Relaxed structures from a DFT study of these cases:
- bis(cyclopentadienyl)dimethylhafnium adsorbed on a full inhibitor layer of butanethiol (bound by BuSH + OH* → C4H9S* + H2O; 3.3 per nm²) on amorphous HfO2 with 6.7 OH per nm²
- the reaction [C4H9S]* + HfCp2Me2 → Me* + [C4H9S]Hf(C5H5)2Me (HfCp2Me2 = bis(cyclopentadienyl)dimethylhafnium) at a full inhibitor layer of butanethiol (bound by BuSH + OH* → C4H9S* + H2O; 3.3 per nm²) on amorphous HfO2 with 6.7 OH per nm²
- the reaction O-H* + HfCp2Me2 → O-Hf(C5H5)2Me* + CH4 (HfCp2Me2 = bis(cyclopentadienyl)dimethylhafnium) at a full inhibitor layer of butanethiol (bound by BuSH + OH* → C4H9S* + H2O; 3.3 per nm²) on amorphous HfO2 with 6.7 OH per nm²
- the reaction O-H* + HfCp2Me2 → O-Hf(C5H5)Me2* + CpH (HfCp2Me2 = bis(cyclopentadienyl)dimethylhafnium) at a full inhibitor layer of butanethiol (bound by BuSH + OH* → C4H9S* + H2O; 3.3 per nm²) on amorphous HfO2 with 6.7 OH per nm²
- bis(cyclopentadienyl)dimethylhafnium adsorbed on a full inhibitor layer of butanethiol (bound by BuSH + OH* → C4H9S* + H2O; 3.3 per nm²), less one molecule per cell, on amorphous HfO2 with 6.7 OH per nm²
- the reaction O-H* + HfCp2Me2 → O-Hf(C5H5)2Me* + CH4 (HfCp2Me2 = bis(cyclopentadienyl)dimethylhafnium) at a full inhibitor layer of butanethiol (bound by BuSH + OH* → C4H9S* + H2O; 3.3 per nm²), less one molecule per cell, on amorphous HfO2 with 6.7 OH per nm²
- the reaction O-H* + HfCp2Me2 → O-Hf(C5H5)Me2* + CpH (HfCp2Me2 = bis(cyclopentadienyl)dimethylhafnium) at a full inhibitor layer of butanethiol (bound by BuSH + OH* → C4H9S* + H2O; 3.3 per nm²), less one molecule per cell, on amorphous HfO2 with 6.7 OH per nm²
- the reaction [C4H9S]* + HfCp2Me2 → Me* + [C4H9S]Hf(C5H5)2Me (HfCp2Me2 = bis(cyclopentadienyl)dimethylhafnium) at a full inhibitor layer of butanethiol (bound by BuSH + OH* → C4H9S* + H2O; 3.3 per nm²), less one molecule per cell, on amorphous HfO2 with 6.7 OH per nm²

They can include metastable forms and reference structures, such as a clean host or a free molecule. Learned potentials proposed many of the starting structures, and made any amorphous part.

A slab (C16H46Hf28O59S4), relaxed in r2SCAN+rVV10 with the first 49 atoms held:
153
Lattice="11.0452 0 0 -0.3012 10.8186 0 0 0 30" pbc="T T F"
H 3.936 6.808 6
O 4.147 7.473 6.655
H 0.503 1.544 7.021
H 2.618 3.776 7.005
O 1.034 0.885 7.479
O 1.971 3.436 7.627
H 6.892 8.544 7.691
O 1.544 9.102 7.87
O 9.528 8.735 8.066
Hf 3.057 7.979 8.209
H 4.377 10.627 8.22
O 2.018 6.307 8.3
O 4.565 9.685 8.312
O 6.901 8.257 8.61
Hf -0.088 9.996 8.559
O 10.165 4.413 8.75
Hf 2.333 1.742 8.914
O 4.261 1.958 8.916
Hf 1.026 4.792 8.981
H 6.879 6.044 8.958
O 9.872 0.572 9.287
O 6.962 5.309 9.578
O 7.571 2.533 9.751
Hf 8.725 8.243 9.782
O 1.72 0.124 9.932
Hf 5.617 9.168 10.042
O 1.548 3.061 10.13
Hf 8.717 4.309 10.109
O 3.958 7.954 10.117
Hf 5.618 2.347 10.356
O 9.403 6.454 10.389
O 10.53 9.066 10.431
O 5.564 0.263 10.567
Hf 8.797 1.012 10.78
O 7.66 9.826 10.836
O 0.983 5.385 10.872
O 5.046 4.194 10.951
O 6.887 7.56 10.973
O 9.74 2.813 11.216
Hf 6.206 5.764 11.69
O 1.466 8.172 11.661
Hf 0.733 10.249 11.7
Hf -0.152 6.857 11.828
Hf 0.517 3.438 11.92
O 7.726 4.499 11.956
O 4.279 2.079 12.061
O 6.846 1.814 12.203
Hf 3.387 7.977 12.179
O 5.192 9.052 12.168
O 9.963 0.188 12.263
O 1.002 1.498 12.357
O 4.177 6.15 12.358
O 10.279 5.031 12.605
O 2.8 10.185 12.589
Hf 5.134 0.317 12.68
Hf 7.378 8.714 12.738
Hf 4.024 3.962 12.803
O 9.395 8.116 12.8
O 2.04 4.13 13.183
O 6.82 6.869 13.4
O 6.66 10.449 13.544
Hf 7.378 3.184 13.601
O 5.774 4.393 13.618
O 0.421 9.892 13.71
O 0.4 6.846 13.902
Hf 10.772 1.07 13.991
O 8.835 1.797 14.292
O -0.031 3.139 14.254
O 3.041 8.065 14.262
O 3.79 2.769 14.536
O 4.422 0.15 14.641
Hf 10.285 5.125 14.584
Hf 10.133 8.611 14.745
Hf 2.224 10.081 14.735
O 8.284 4.74 14.813
O 7.896 8.702 14.919
O 6.454 1.932 15.048
O 1.569 1.157 15.053
Hf 1.924 3.307 15.139
Hf 7.874 0.257 15.16
H 4.902 7.52 15.199
Hf 7.51 6.653 15.269
O 3.308 5.202 15.425
Hf 1.893 6.822 15.407
O 9.572 10.536 15.352
O 9.523 6.83 15.598
O 0.832 5.026 15.835
O 5.49 7.074 15.837
O 0.913 8.589 15.829
Hf 4.618 1.702 15.995
O 2.834 2.662 16.941
H 6.279 3.549 16.878
O 5.315 3.572 16.877
Hf 4.531 5.526 16.917
O 3.049 7.092 17.138
H 8.063 3.793 17.156
S 3.104 10.4 17.196
S 6.742 0.466 17.423
H 10.336 3.004 17.409
H 1.087 0.107 17.528
H 3.162 7.986 17.504
H 5.568 9.053 17.582
H 2.91 3.307 17.677
H 9.909 5.458 17.679
S 7.082 5.926 17.746
C 8.073 4.413 18.062
H 7.222 9.153 18.202
C 6.243 9.638 18.208
H 9.761 10.273 18.239
C 1.605 10.69 18.208
C 10.409 3.488 18.395
C 9.523 4.734 18.402
H 1.244 8.586 18.428
H 0.405 3.809 18.501
H 9.761 8.522 18.487
H 2.099 0.755 18.821
H 7.576 3.864 18.863
C 9.802 9.489 19
S 3.427 5.001 19.105
C 1.309 9.47 19.07
H 4.648 2.898 19.223
H 9.071 2.05 19.35
H 9.569 5.221 19.382
H 10.778 1.644 19.463
C 10.07 2.474 19.479
H 4.818 7.791 19.616
H 8.903 9.582 19.613
C 5.695 9.758 19.616
H 4.745 10.299 19.568
H 2.152 9.309 19.753
C 0.009 9.588 19.864
C 4.232 3.592 19.959
H 6.374 10.363 20.229
H 2.367 2.567 20.251
H 6.419 7.853 20.315
C 5.469 8.396 20.259
H 0 10.53 20.423
H 10.122 2.935 20.47
H 5.065 3.982 20.55
H -0.011 8.791 20.614
H 4.216 0.981 20.836
C 3.225 2.886 20.856
C 3.819 1.683 21.577
H 2.828 3.601 21.586
C 4.841 8.506 21.641
H 3.867 9 21.587
H 1.965 0.599 21.865
H 4.689 7.522 22.087
H 4.676 2.005 22.179
H 5.471 9.091 22.316
C 2.801 0.975 22.46
H 3.244 0.128 22.985
H 2.391 1.657 23.209

A slab (C16H46Hf28O59S4), relaxed in r2SCAN+rVV10 with the first 49 atoms held:
153
Lattice="11.0452 0 0 -0.3012 10.8186 0 0 0 30" pbc="T T F"
H 3.936 6.808 6
O 4.147 7.473 6.655
H 0.503 1.544 7.021
H 2.618 3.776 7.005
O 1.034 0.885 7.479
O 1.971 3.436 7.627
H 6.892 8.544 7.691
O 1.544 9.102 7.87
O 9.528 8.735 8.066
Hf 3.057 7.979 8.209
H 4.377 10.627 8.22
O 2.018 6.307 8.3
O 4.565 9.685 8.312
O 6.901 8.257 8.61
Hf -0.088 9.996 8.559
O 10.165 4.413 8.75
Hf 2.333 1.742 8.914
O 4.261 1.958 8.916
Hf 1.026 4.792 8.981
H 6.879 6.044 8.958
O 9.872 0.572 9.287
O 6.962 5.309 9.578
O 7.571 2.533 9.751
Hf 8.725 8.243 9.782
O 1.72 0.124 9.932
Hf 5.617 9.168 10.042
O 1.548 3.061 10.13
Hf 8.717 4.309 10.109
O 3.958 7.954 10.117
Hf 5.618 2.347 10.356
O 9.403 6.454 10.389
O 10.53 9.066 10.431
O 5.564 0.263 10.567
Hf 8.797 1.012 10.78
O 7.66 9.826 10.836
O 0.983 5.385 10.872
O 5.046 4.194 10.951
O 6.887 7.56 10.973
O 9.74 2.813 11.216
Hf 6.206 5.764 11.69
O 1.466 8.172 11.661
Hf 0.733 10.249 11.7
Hf -0.152 6.857 11.828
Hf 0.517 3.438 11.92
O 7.726 4.499 11.956
O 4.279 2.079 12.061
O 6.846 1.814 12.203
Hf 3.387 7.977 12.179
O 5.192 9.052 12.168
O 9.964 0.188 12.263
O 1.003 1.499 12.358
O 4.177 6.149 12.358
O 10.278 5.031 12.604
O 2.8 10.184 12.589
Hf 5.135 0.317 12.682
Hf 7.378 8.714 12.738
Hf 4.021 3.964 12.799
O 9.396 8.116 12.801
O 2.036 4.135 13.183
O 6.819 6.871 13.402
O 6.661 10.447 13.545
Hf 7.373 3.181 13.604
O 5.771 4.391 13.614
O 0.422 9.893 13.71
O 0.402 6.846 13.901
Hf 10.771 1.069 13.992
O 8.829 1.788 14.295
O -0.035 3.139 14.255
O 3.045 8.066 14.262
O 3.782 2.774 14.531
O 4.414 0.156 14.64
Hf 10.282 5.124 14.582
Hf 10.137 8.61 14.745
Hf 2.226 10.081 14.735
O 8.281 4.738 14.816
O 7.899 8.705 14.921
O 6.445 1.917 15.04
O 1.569 1.158 15.053
Hf 1.92 3.312 15.139
Hf 7.876 0.247 15.165
H 4.909 7.552 15.213
Hf 7.51 6.656 15.27
O 3.307 5.206 15.427
Hf 1.896 6.82 15.405
O 9.575 10.535 15.354
O 9.523 6.829 15.592
O 0.828 5.029 15.835
O 5.495 7.098 15.845
O 0.92 8.59 15.824
Hf 4.608 1.711 15.989
O 5.318 3.599 16.834
O 2.829 2.67 16.941
H 6.279 3.55 16.897
Hf 4.536 5.544 16.916
O 3.048 7.093 17.145
H 8.06 3.822 17.179
S 3.1 10.398 17.21
S 6.735 0.572 17.418
H 10.367 3.072 17.378
H 0.73 10.738 17.449
H 3.192 8 17.469
H 2.916 3.319 17.672
H 9.909 5.501 17.684
S 7.082 5.959 17.754
H 9.733 9.696 17.915
C 8.078 4.45 18.078
H 10.227 8.012 18.132
H 6.882 9.148 18.175
C 1.545 10.616 18.164
C 10.421 3.528 18.379
C 9.531 4.772 18.406
H 0.415 3.849 18.512
H 1.487 8.497 18.51
C 6.335 9.996 18.594
H 1.94 0.727 18.728
C 9.911 8.916 18.661
H 5.279 9.722 18.653
H 7.587 3.908 18.888
H 4.751 2.891 19.085
S 3.486 4.967 19.124
H 8.96 8.693 19.145
C 1.326 9.416 19.078
H 9.064 2.064 19.247
H 10.766 1.651 19.402
C 10.058 2.482 19.423
H 9.587 5.254 19.388
C -0.077 9.334 19.68
C 4.293 3.496 19.872
H 2.082 9.433 19.87
H 7.948 10.611 19.875
H 2.392 2.511 20.034
C 6.881 10.379 19.958
H 10.689 10.289 20.142
H 4.092 0.733 20.225
H 6.693 0.479 20.301
H 10.074 2.91 20.429
H 5.096 3.843 20.527
H -0.055 8.598 20.489
H 7.068 8.327 20.584
C 3.28 2.676 20.656
C 6.667 9.268 20.98
C 3.832 1.329 21.11
H 5.592 9.106 21.111
H 1.891 0.428 21.453
H 2.936 3.252 21.522
H 4.766 1.481 21.663
C 2.839 0.568 21.979
H 8.397 9.698 22.211
C 7.315 9.586 22.32
H 2.914 10.401 22.259
H 6.926 10.521 22.732
H 2.624 1.119 22.898
H 7.134 8.797 23.052

A slab (C28H62Hf29O59S4), relaxed in r2SCAN+rVV10 with the first 49 atoms held:
182
Lattice="11.0452 0 0 -0.3012 10.8186 0 0 0 32.5" pbc="T T F"
H 3.936 6.808 6
O 4.147 7.473 6.655
H 0.503 1.544 7.021
H 2.618 3.776 7.005
O 1.034 0.885 7.479
O 1.971 3.436 7.627
H 6.892 8.544 7.691
O 1.544 9.102 7.869
O 9.528 8.735 8.066
Hf 3.057 7.979 8.209
H 4.377 10.627 8.22
O 2.018 6.307 8.3
O 4.565 9.685 8.312
O 6.901 8.257 8.61
Hf -0.088 9.996 8.559
O 10.165 4.413 8.75
Hf 2.333 1.742 8.914
O 4.261 1.958 8.916
Hf 1.026 4.792 8.981
H 6.879 6.044 8.958
O 9.872 0.572 9.287
O 6.962 5.309 9.578
O 7.571 2.533 9.751
Hf 8.725 8.243 9.782
O 1.72 0.124 9.932
Hf 5.617 9.168 10.042
O 1.548 3.061 10.13
Hf 8.717 4.309 10.109
O 3.958 7.954 10.117
Hf 5.618 2.347 10.356
O 9.403 6.454 10.389
O 10.53 9.066 10.431
O 5.564 0.263 10.567
Hf 8.797 1.012 10.78
O 7.66 9.826 10.836
O 0.983 5.385 10.872
O 5.046 4.194 10.951
O 6.887 7.56 10.973
O 9.74 2.813 11.216
Hf 6.206 5.764 11.69
O 1.466 8.172 11.661
Hf 0.733 10.249 11.7
Hf -0.152 6.857 11.828
Hf 0.517 3.438 11.92
O 7.726 4.499 11.956
O 4.279 2.079 12.061
O 6.846 1.814 12.203
Hf 3.387 7.977 12.179
O 5.192 9.052 12.168
O 9.97 0.192 12.26
O 1.011 1.501 12.357
O 4.171 6.147 12.355
O 10.27 5.028 12.585
O 2.801 10.178 12.598
Hf 5.136 0.318 12.688
Hf 7.373 8.71 12.742
Hf 4.014 3.968 12.786
O 9.388 8.117 12.8
O 2.033 4.174 13.197
O 6.802 6.871 13.41
O 6.665 10.447 13.547
Hf 7.36 3.18 13.605
O 5.762 4.387 13.595
O 0.421 9.894 13.708
O 0.381 6.84 13.896
Hf 10.776 1.068 13.99
O -0.038 3.137 14.233
O 8.824 1.781 14.301
O 3.056 8.051 14.27
O 3.771 2.806 14.534
O 4.405 0.167 14.649
Hf 10.257 5.122 14.563
Hf 10.14 8.601 14.744
Hf 2.223 10.069 14.744
O 8.265 4.739 14.799
O 7.886 8.701 14.932
O 6.422 1.899 15.014
O 1.569 1.158 15.054
Hf 1.909 3.339 15.145
Hf 7.879 0.242 15.169
H 4.881 7.419 15.21
Hf 7.496 6.647 15.281
Hf 1.899 6.774 15.382
O 9.573 10.531 15.356
O 3.269 5.211 15.589
O 9.511 6.821 15.587
O 0.771 5.006 15.838
O 0.915 8.588 15.811
O 5.474 7.027 15.879
Hf 4.601 1.746 15.974
O 5.27 3.645 16.849
O 2.766 2.644 16.95
H 6.181 3.544 17.146
H 8.392 3.903 17.101
Hf 4.542 5.645 17.142
O 2.814 7.019 17.209
S 3.103 10.411 17.244
S 6.751 0.741 17.417
H 0.73 10.811 17.376
H 2.93 7.907 17.579
H 2.886 3.269 17.68
H 10.119 5.599 17.715
S 7.213 5.917 17.775
H 9.678 9.766 17.797
H 10.669 3.107 17.859
C 8.321 4.478 18.029
C 1.513 10.677 18.124
H 10.08 8.089 18.178
C 9.704 4.937 18.479
H 1.318 8.574 18.471
C 9.793 9.05 18.616
H 1.895 0.793 18.682
C 10.663 3.775 18.731
H 6.799 9.542 18.708
H 7.853 3.837 18.782
H 0.638 4.171 18.805
H 4.81 8.132 18.88
C 6.469 10.555 18.943
H 4.2 2.115 18.969
C 4.655 7.057 19.029
C 1.21 9.5 19.042
H 8.818 8.912 19.084
H 5.434 10.495 19.287
S 3.859 4.444 19.444
H 9.603 5.536 19.393
H 8.68 0.492 19.537
H 3.637 6.998 19.469
C -0.205 9.513 19.624
H 5.455 6.723 19.702
H 1.958 9.471 19.843
H 9.308 2.564 19.921
C 4.205 2.71 19.885
C 7.674 0.415 19.961
C 10.312 2.982 19.983
H 10.595 10.517 19.993
H 7.324 1.447 20.098
H -0.047 2.144 20.136
H 1.271 6.745 20.112
H 5.216 2.649 20.296
H 2.212 2.098 20.393
H -0.233 8.852 20.498
H 3.715 0.097 20.642
H 6.554 4.295 20.669
C 3.192 2.167 20.877
H 10.347 3.616 20.874
H 3.889 8.921 21.014
H 1.509 4.263 21.052
C 1.595 6.477 21.109
H 7.81 9.524 21.195
C 7.444 10.551 21.319
H 7.22 6.77 21.366
H 5.564 8.537 21.358
C 3.589 0.821 21.453
Hf 4.077 6.123 21.547
C 6.25 4.79 21.578
C 1.719 5.158 21.609
H 3.071 2.876 21.7
C 4.54 8.349 21.676
H 6.437 10.466 21.739
H 9.664 0.57 21.894
H 4.573 0.904 21.932
C 6.606 6.098 21.947
H 1.613 0.09 21.974
C 1.953 7.365 22.143
H 1.946 8.438 22.08
C 8.647 0.49 22.286
H 8.278 1.507 22.448
C 2.563 0.324 22.462
H 4.962 3.279 22.6
C 5.387 4.27 22.576
H 4.425 8.753 22.689
C 2.19 5.228 22.93
H 2.61 10.249 22.98
H 2.363 1.087 23.219
C 5.982 6.394 23.183
C 2.353 6.601 23.262
H 8.399 10.812 23.257
H 2.391 4.387 23.577
C 5.244 5.261 23.579
H 6.057 7.326 23.719
H 2.699 6.995 24.206
H 4.669 5.164 24.487

A slab (C13H40Hf28O59S3), relaxed in r2SCAN+rVV10 with the first 49 atoms held:
143
Lattice="11.0452 0 0 -0.3012 10.8186 0 0 0 32.5" pbc="T T F"
H 3.936 6.808 6
O 4.147 7.473 6.655
H 0.503 1.544 7.021
H 2.618 3.776 7.005
O 1.034 0.885 7.479
O 1.971 3.436 7.627
H 6.892 8.544 7.691
O 1.544 9.102 7.869
O 9.528 8.735 8.066
Hf 3.057 7.979 8.209
H 4.377 10.627 8.22
O 2.018 6.307 8.3
O 4.565 9.685 8.312
O 6.901 8.257 8.61
Hf -0.088 9.996 8.559
O 10.165 4.413 8.75
Hf 2.333 1.742 8.914
O 4.261 1.958 8.916
Hf 1.026 4.792 8.981
H 6.879 6.044 8.958
O 9.872 0.572 9.287
O 6.962 5.309 9.578
O 7.571 2.533 9.751
Hf 8.725 8.243 9.782
O 1.72 0.124 9.932
Hf 5.617 9.168 10.042
O 1.548 3.061 10.13
Hf 8.717 4.309 10.109
O 3.958 7.954 10.117
Hf 5.618 2.347 10.356
O 9.403 6.454 10.389
O 10.53 9.066 10.431
O 5.564 0.263 10.567
Hf 8.797 1.012 10.78
O 7.66 9.826 10.836
O 0.983 5.385 10.872
O 5.046 4.194 10.951
O 6.887 7.56 10.973
O 9.74 2.813 11.216
Hf 6.206 5.764 11.69
O 1.466 8.172 11.661
Hf 0.733 10.249 11.7
Hf -0.152 6.857 11.828
Hf 0.517 3.438 11.92
O 7.726 4.499 11.956
O 4.279 2.079 12.061
O 6.846 1.814 12.203
Hf 3.387 7.977 12.179
O 5.192 9.052 12.168
O 9.966 0.191 12.263
O 1.005 1.501 12.36
O 4.177 6.148 12.359
O 10.28 5.03 12.606
O 2.799 10.186 12.587
Hf 5.138 0.316 12.678
Hf 7.378 8.713 12.737
Hf 4.023 3.96 12.802
O 9.394 8.117 12.797
O 2.039 4.131 13.188
O 6.816 6.87 13.404
O 6.666 10.449 13.535
Hf 7.381 3.185 13.599
O 5.772 4.389 13.618
O 0.422 9.895 13.709
O 0.395 6.849 13.903
Hf 10.777 1.074 13.994
O 8.839 1.798 14.291
O -0.027 3.143 14.262
O 3.035 8.067 14.259
O 3.786 2.764 14.536
O 4.427 0.14 14.637
Hf 10.279 5.129 14.587
Hf 10.133 8.612 14.744
Hf 2.224 10.082 14.732
O 8.279 4.743 14.816
O 7.897 8.709 14.917
O 6.458 1.919 15.034
O 1.573 1.162 15.061
Hf 1.926 3.32 15.143
Hf 7.88 0.25 15.154
Hf 7.502 6.662 15.276
H 4.912 7.569 15.252
O 3.285 5.185 15.439
Hf 1.892 6.826 15.412
O 9.578 10.538 15.353
O 9.518 6.835 15.6
O 0.818 5.032 15.848
O 0.91 8.594 15.828
O 5.503 7.112 15.877
Hf 4.63 1.695 15.984
H 6.295 3.539 16.85
O 5.331 3.561 16.847
Hf 4.529 5.506 16.917
O 2.852 2.665 16.953
H 8.06 3.799 17.143
O 3.051 7.111 17.125
S 3.108 10.399 17.192
S 6.753 0.477 17.418
H 10.34 3.006 17.39
H 3.186 8.026 17.432
H 1.09 0.101 17.523
H 5.533 9.093 17.636
H 3.004 3.225 17.725
H 9.911 5.445 17.697
S 7.081 5.924 17.752
C 8.065 4.407 18.057
H 7.188 9.166 18.248
C 6.224 9.677 18.245
C 1.608 10.685 18.204
H 9.766 10.286 18.26
C 10.384 3.459 18.392
C 9.514 4.716 18.408
H 1.237 8.584 18.413
H 0.38 3.759 18.539
H 9.751 8.537 18.505
H 2.098 0.748 18.82
H 7.563 3.849 18.848
H 2.552 4.962 18.934
C 3.65 5.005 18.936
C 9.806 9.502 19.02
C 1.313 9.461 19.062
H 9.008 1.987 19.225
H 10.707 1.598 19.448
C 9.99 2.419 19.432
H 4.034 4.099 19.421
H 9.557 5.188 19.395
H 3.89 5.838 19.608
H 4.498 8.063 19.609
H 8.913 9.603 19.64
H 4.815 10.511 19.625
H 2.161 9.291 19.734
C 5.684 9.844 19.653
C 0.024 9.584 19.871
H 6.117 7.809 20.223
C 5.271 8.504 20.25
H 6.436 10.33 20.284
H 9.964 2.861 20.432
H 0.032 10.52 20.442
H 0.003 8.78 20.613
C 4.742 8.633 21.671
H 3.89 9.316 21.71
H 4.417 7.669 22.065
H 5.51 9.027 22.34

A molecule (C15H22HfS), relaxed in r2SCAN+rVV10:
39
C15H22HfS
C 0.53 2.304 -3.912
C -0.246 1.087 -3.429
C 0.662 0.035 -2.808
C -0.067 -1.203 -2.302
S -1.3 -0.858 -0.991
H 1.06 2.778 -3.083
H 1.273 2.028 -4.665
H -0.13 3.051 -4.355
H -0.799 0.639 -4.262
H -0.993 1.389 -2.69
H 1.404 -0.287 -3.55
H 1.219 0.491 -1.983
H 0.644 -1.948 -1.944
H -0.633 -1.66 -3.117
Hf -0.267 -0.353 1.186
C 1.517 -1.268 2.671
C 0.866 -2.383 2.078
C 1.158 -2.371 0.698
C 1.97 -1.246 0.431
C 2.199 -0.571 1.653
H 1.498 -1.007 3.718
H 0.275 -3.124 2.591
H 0.795 -3.083 -0.026
H 2.345 -0.945 -0.535
H 2.774 0.332 1.777
C -1.851 -1.018 2.997
C -1.307 0.24 3.362
C -1.781 1.203 2.442
C -2.598 0.541 1.5
C -2.646 -0.832 1.848
H -1.692 -1.951 3.514
H -0.66 0.434 4.204
H -1.539 2.253 2.444
H -3.083 0.993 0.649
H -3.178 -1.6 1.31
C 0.54 1.7 0.716
H 0.919 2.238 1.592
H -0.244 2.322 0.272
H 1.364 1.651 -0.002

A slab (C24H54Hf29O60S3), relaxed in r2SCAN+rVV10 with the first 49 atoms held:
170
Lattice="11.0452 0 0 -0.3012 10.8186 0 0 0 32.5" pbc="T T F"
H 3.936 6.808 6
O 4.147 7.473 6.655
H 0.503 1.544 7.021
H 2.618 3.776 7.005
O 1.034 0.885 7.479
O 1.971 3.436 7.627
H 6.892 8.544 7.691
O 1.544 9.102 7.869
O 9.528 8.735 8.066
Hf 3.057 7.979 8.209
H 4.377 10.627 8.22
O 2.018 6.307 8.3
O 4.565 9.685 8.312
O 6.901 8.257 8.61
Hf -0.088 9.996 8.559
O 10.165 4.413 8.75
Hf 2.333 1.742 8.914
O 4.261 1.958 8.916
Hf 1.026 4.792 8.981
H 6.879 6.044 8.958
O 9.872 0.572 9.287
O 6.962 5.309 9.578
O 7.571 2.533 9.751
Hf 8.725 8.243 9.782
O 1.72 0.124 9.932
Hf 5.617 9.168 10.042
O 1.548 3.061 10.13
Hf 8.717 4.309 10.109
O 3.958 7.954 10.117
Hf 5.618 2.347 10.356
O 9.403 6.454 10.389
O 10.53 9.066 10.431
O 5.564 0.263 10.567
Hf 8.797 1.012 10.78
O 7.66 9.826 10.836
O 0.983 5.385 10.872
O 5.046 4.194 10.951
O 6.887 7.56 10.973
O 9.74 2.813 11.216
Hf 6.206 5.764 11.69
O 1.466 8.172 11.661
Hf 0.733 10.249 11.7
Hf -0.152 6.857 11.828
Hf 0.517 3.438 11.92
O 7.726 4.499 11.956
O 4.279 2.079 12.061
O 6.846 1.814 12.203
Hf 3.387 7.977 12.179
O 5.192 9.052 12.168
O 9.966 0.189 12.263
O 1.004 1.5 12.36
O 4.176 6.149 12.356
O 10.282 5.031 12.61
O 2.801 10.185 12.589
Hf 5.131 0.315 12.68
Hf 7.377 8.717 12.735
Hf 4.023 3.962 12.805
O 9.397 8.116 12.798
O 2.039 4.125 13.185
O 6.816 6.874 13.396
O 6.661 10.449 13.538
Hf 7.381 3.182 13.597
O 5.774 4.387 13.62
O 0.428 9.897 13.711
O 0.4 6.845 13.906
Hf 10.779 1.073 13.995
O 8.841 1.797 14.285
O -0.027 3.142 14.269
O 3.042 8.07 14.264
O 3.79 2.76 14.534
O 4.424 0.144 14.643
Hf 10.282 5.128 14.592
Hf 10.136 8.61 14.741
Hf 2.228 10.081 14.743
O 8.279 4.751 14.798
O 7.898 8.709 14.914
O 1.578 1.163 15.06
O 6.463 1.918 15.051
Hf 1.932 3.315 15.146
Hf 7.883 0.252 15.154
H 4.887 7.543 15.191
Hf 7.499 6.667 15.266
O 3.304 5.208 15.391
Hf 1.894 6.822 15.408
O 9.58 10.535 15.352
O 9.519 6.833 15.602
O 5.472 7.092 15.826
O 0.917 8.595 15.821
O 0.826 5.027 15.857
Hf 4.623 1.698 15.993
H 6.317 3.54 16.73
O 5.359 3.561 16.835
O 2.872 2.695 16.947
Hf 4.531 5.501 16.895
H 8.188 3.94 17.004
O 3.022 7.093 17.16
S 3.088 10.423 17.241
H 1.136 0.411 17.405
S 6.781 0.451 17.426
H 3.136 8.015 17.454
H 10.343 2.988 17.687
H 3.012 3.291 17.708
S 7.061 5.941 17.725
H 5.597 9.082 17.837
C 8.037 4.413 17.98
C 1.851 0.039 18.142
H 9.938 5.427 18.056
H 7.352 9.123 18.064
H 0.821 8.844 18.246
C 6.417 9.646 18.282
H 7.443 3.752 18.608
C 9.382 4.673 18.627
O 3.657 4.863 18.578
C 10.192 3.383 18.703
H 2.106 0.863 18.809
H 1.072 4.339 18.815
H 10.013 10.456 18.812
C 0.975 9.69 18.922
H 3.006 5.441 18.985
H 9.616 2.622 19.242
H 4.73 7.515 19.163
H 1.075 2.683 19.423
C 0.491 3.601 19.374
H 9.229 5.077 19.633
H 9.805 8.083 19.567
C 10.693 10.063 19.579
H 1.688 9.371 19.691
H 4.252 1.413 19.785
C 6.239 9.816 19.782
H 6.706 2.008 19.854
H 5.343 10.416 19.968
H 5.463 4.366 20.192
C 4.824 7.743 20.227
H 7.087 10.388 20.174
H 0.113 0.06 20.293
H 6.973 7.841 20.255
C 10.045 8.876 20.281
H 0.363 3.969 20.395
H 3.953 8.342 20.506
C 6.124 8.481 20.519
C 6.824 2.672 20.698
H 3.168 3.684 20.682
C 3.802 1.556 20.758
H 4.774 6.793 20.763
H 9.12 9.16 20.787
C 6.173 3.923 20.876
H 10.715 8.451 21.033
C 3.229 2.762 21.238
H 6.198 8.668 21.595
H 3.754 10.389 21.739
C 3.684 0.583 21.776
C 7.675 2.461 21.808
H 8.298 1.595 21.975
C 6.612 4.464 22.104
C 2.75 2.524 22.546
H 6.283 5.393 22.545
Hf 5.273 2.372 22.594
C 7.532 3.559 22.682
C 3.042 1.184 22.882
H 6.26 10.644 22.861
H 2.276 3.248 23.19
C 6.171 0.565 23.569
H 8.015 3.673 23.64
H 2.845 0.711 23.832
H 5.438 0.047 24.198
H 7.01 0.86 24.208
H 4.352 4.5 24.281
C 4.843 3.536 24.457
H 5.765 3.751 25.007
H 4.185 2.964 25.121
